Relaxed structures from a DFT study of Ruddlesden-Popper Sr2TiO4 with 1 La for Sr and 1 Na for Sr in 4 formula units; lowest arrangement found, stress-free

They can include metastable forms, forms that only their symmetry keeps from distorting, and reference structures, such as a clean host or a free molecule. Many lattices were held, and may come from another functional. Learned potentials proposed many of the starting structures, and made any amorphous part.

A crystal, started in the Ruddlesden–Popper n = 1 structure (LaNaSr6Ti4O16), loosely relaxed in PBEsol with the lattice free:
{"group": "Cm", "cell": {"a": 7.723, "b": 7.718, "c": 12.483, "beta": 90.12}, "sites": [["La", "2a", 0.0006, 0, 0.8545], ["Na", "2a", 0.4919, 0, 0.1493], ["O", "2a", 0.2321, 0, 0.003], ["O", "2a", 0.2348, 0, 0.5021], ["O", "2a", 0.2383, 0.5, 0.4962], ["O", "2a", 0.2445, 0.5, 0.9854], ["O", "2a", 0.4806, 0, 0.343], ["O", "2a", 0.4814, 0.5, 0.6651], ["O", "2a", 0.4909, 0.5, 0.3396], ["O", "2a", 0.4921, 0, 0.6565], ["O", "4b", 0.2263, 0.2304, 0.8365], ["O", "4b", 0.2335, 0.2624, 0.1558], ["O", "4b", 0.4854, 0.2548, 0.9944], ["O", "4b", 0.4868, 0.2518, 0.4992], ["Sr", "2a", 0.4847, 0, 0.8555], ["Sr", "2a", 0.4854, 0.5, 0.1452], ["Sr", "4b", 0.2364, 0.2497, 0.3516], ["Sr", "4b", 0.2368, 0.251, 0.6434], ["Ti", "2a", 0.4864, 0, 0.4975], ["Ti", "2a", 0.4868, 0.5, 0.4959], ["Ti", "4b", 0.2379, 0.251, 0.0075]]}

A crystal, started in the Ruddlesden–Popper n = 1 structure (LaNaSr6Ti4O16), loosely relaxed in PBEsol with the lattice free:
{"group": "Cm", "cell": {"a": 7.742, "b": 7.736, "c": 12.426, "beta": 90.18}, "sites": [["La", "2a", 0.4887, 0.5, 0.142], ["Na", "2a", 0.0065, 0.5, 0.1457], ["O", "2a", 0.009, 0, 0.3286], ["O", "2a", 0.01, 0.5, 0.6566], ["O", "2a", 0.2486, 0, 0.0093], ["O", "2a", 0.2517, 0, 0.4994], ["O", "2a", 0.2553, 0.5, 0.4931], ["O", "2a", 0.2604, 0.5, 0.9904], ["O", "2a", 0.4971, 0, 0.3413], ["O", "2a", 0.4991, 0.5, 0.6557], ["O", "4b", 0.0032, 0.2482, 0.4962], ["O", "4b", 0.0059, 0.2455, 0.9995], ["O", "4b", 0.257, 0.2385, 0.8401], ["O", "4b", 0.2653, 0.2719, 0.1566], ["Sr", "2a", 0.0007, 0.5, 0.8556], ["Sr", "2a", 0.0062, 0, 0.8531], ["Sr", "4b", 0.253, 0.2488, 0.3503], ["Sr", "4b", 0.2539, 0.2506, 0.6433], ["Ti", "2a", 0.0034, 0, 0.5015], ["Ti", "2a", 0.0035, 0.5, 0.4934], ["Ti", "4b", 0.2512, 0.2496, 0.0002]]}

A crystal, started in the Ruddlesden–Popper n = 1 structure (LaNaSr6Ti4O16), relaxed in PBEsol with the lattice free:
{"group": "Cm", "cell": {"a": 7.722, "b": 7.718, "c": 12.479, "beta": 90.07}, "sites": [["La", "2a", 0.0099, 0, 0.8591], ["Na", "2a", 0.4926, 0.5, 0.1497], ["O", "2a", 0.0006, 0, 0.3442], ["O", "2a", 0.0011, 0.5, 0.6581], ["O", "2a", 0.2438, 0, 0.0061], ["O", "2a", 0.2449, 0, 0.5045], ["O", "2a", 0.2464, 0.5, 0.4984], ["O", "2a", 0.2493, 0.5, 0.988], ["O", "2a", 0.4899, 0.5, 0.6705], ["O", "2a", 0.49, 0, 0.3416], ["O", "4b", 0.2355, 0.2299, 0.8391], ["O", "4b", 0.2441, 0.2625, 0.1585], ["O", "4b", 0.4947, 0.2472, 0.9971], ["O", "4b", 0.4959, 0.2507, 0.5015], ["Sr", "2a", 0.4936, 0, 0.856], ["Sr", "2a", 0.4977, 0, 0.1474], ["Sr", "4b", 0.2455, 0.2497, 0.3537], ["Sr", "4b", 0.246, 0.251, 0.6461], ["Ti", "2a", 0.4957, 0, 0.5029], ["Ti", "2a", 0.496, 0.5, 0.4941], ["Ti", "4b", 0.2476, 0.2512, 0.0102]]}

A crystal, started in the Ruddlesden–Popper n = 1 structure (LaNaSr6Ti4O16), relaxed in r2SCAN+rVV10 with the lattice free:
{"group": "Cm", "cell": {"a": 7.72, "b": 7.719, "c": 12.54, "beta": 90.03}, "sites": [["La", "2a", 0.0027, 0, 0.8588], ["Na", "2a", 0.4937, 0.5, 0.1486], ["O", "2a", 0.2446, 0, 0.5024], ["O", "2a", 0.2449, 0, 0.0021], ["O", "2a", 0.2463, 0.5, 0.5], ["O", "2a", 0.247, 0.5, 0.9935], ["O", "2a", 0.4931, 0.5, 0.6704], ["O", "2a", 0.4933, 0, 0.342], ["O", "2a", 0.4973, 0.5, 0.3438], ["O", "2a", 0.4976, 0, 0.6575], ["O", "4b", 0.2403, 0.2403, 0.8396], ["O", "4b", 0.2451, 0.2559, 0.1586], ["O", "4b", 0.495, 0.2494, 0.9978], ["O", "4b", 0.4956, 0.2509, 0.5012], ["Sr", "2a", 0.4948, 0, 0.8559], ["Sr", "2a", 0.4962, 0, 0.1479], ["Sr", "4b", 0.2454, 0.25, 0.353], ["Sr", "4b", 0.2457, 0.2503, 0.6461], ["Ti", "2a", 0.4955, 0, 0.5026], ["Ti", "2a", 0.4956, 0.5, 0.4933], ["Ti", "4b", 0.2464, 0.2506, 0.0107]]}

A crystal, started in the Ruddlesden–Popper n = 1 structure (LaNaSr6Ti4O16), relaxed in LDA with the lattice free:
{"group": "Cm", "cell": {"a": 7.645, "b": 7.642, "c": 12.357, "beta": 90.07}, "sites": [["La", "2a", 0.007, 0, 0.859], ["Na", "2a", 0.491, 0.5, 0.1507], ["O", "2a", 0.0004, 0.5, 0.6587], ["O", "2a", 0.2444, 0, 0.005], ["O", "2a", 0.245, 0, 0.504], ["O", "2a", 0.2463, 0.5, 0.4988], ["O", "2a", 0.2489, 0.5, 0.9891], ["O", "2a", 0.4907, 0, 0.3415], ["O", "2a", 0.4909, 0.5, 0.6695], ["O", "2a", 0.4999, 0.5, 0.3432], ["O", "4b", 0.2374, 0.2331, 0.839], ["O", "4b", 0.245, 0.2617, 0.1592], ["O", "4b", 0.4951, 0.2477, 0.997], ["O", "4b", 0.4958, 0.2507, 0.5014], ["Sr", "2a", 0.4938, 0, 0.856], ["Sr", "2a", 0.4972, 0, 0.1475], ["Sr", "4b", 0.2454, 0.2497, 0.3536], ["Sr", "4b", 0.2459, 0.2508, 0.6458], ["Ti", "2a", 0.4956, 0, 0.5026], ["Ti", "2a", 0.4959, 0.5, 0.4943], ["Ti", "4b", 0.2469, 0.251, 0.0102]]}
